Crystal record: La3NOSe2 (C2/m)

This crystal was derived from La3NOS2 (C2/m; itself a constructed crystal) by replacing S by Se.

How was it computed?
The geometry is from r2SCAN (500 eV cutoff) under symmetry constraints. Single-point runs followed with the hybrid HSE06. Values from PBEsol and the machine-learned potential SevenNet-0 follow a separate relaxation.

Computing times, on virtual CPUs of a shared Intel Xeon server
Method | k-points | One run
r2SCAN | 6×6×3 | 4.8 min on 4 CPUs
PBEsol | 6×6×3 | 3.6 min on 2 CPUs
r2SCAN+D3(BJ)-ATM | 6×6×3 | 5.6 min on 1 CPU
HSE06 | 3×3×2 | 3.1 min on 2 CPUs
DD-RSH-CAM | 3×3×2 | 4.2 min on 2 CPUs
SevenNet-0 | n/a | under 1 s on 1 CPU
One run is the wall time to compute the 14-atom cell from scratch, at fixed geometry with those k-points, plus any analysis of its bands, orbitals and charges, which differs between methods. One run of DD-RSH-CAM leaves out the run for its permittivity.

Where are the atoms?
Monoclinic, C2/m (No. 12), with a = 16.214 Å, b = 4.165 Å, c = 10.091 Å, β = 94.4°
N 4i (0.1049, 0, 0.8166)
O 4i (0.5277, 0, 0.1463)
Se 4i (0.2058, 0, 0.1555), 4i (0.3787, 0, 0.5120)
La 4i (0.0323, 0, 0.2716), 4i (0.2047, 0, 0.6737), 4i (0.3880, 0, 0.0470)

What is known of its stability?
At 0 K, r2SCAN finds no imaginary vibration at the zone centre.

What does the calculation predict?
Property | Method and value
Band gap (eV) | r2SCAN gives 2.17, HSE06 gives 2.69, PBEsol gives 1.60
Formation energy (eV/atom) | r2SCAN gives −2.585, PBEsol gives −2.320, SevenNet-0 gives −2.348
Volume per atom (Å³) | r2SCAN gives 24.26, PBEsol gives 23.01, SevenNet-0 gives 24.12
Mean static permittivity | r2SCAN gives 19.6, PBEsol gives 21.1
Bulk modulus (GPa) | SevenNet-0 gives 40
Harmonic-mean electron mass (m_e) | r2SCAN gives 0.841, PBEsol gives 0.696
Harmonic-mean hole mass (m_e) | r2SCAN gives 1.42, PBEsol gives 1.35
Mean electronic permittivity | r2SCAN gives 6.09, PBEsol gives 7.20

In r2SCAN the gap is indirect; the valence edge is mainly N p and Se p; the conduction edge is mainly La d.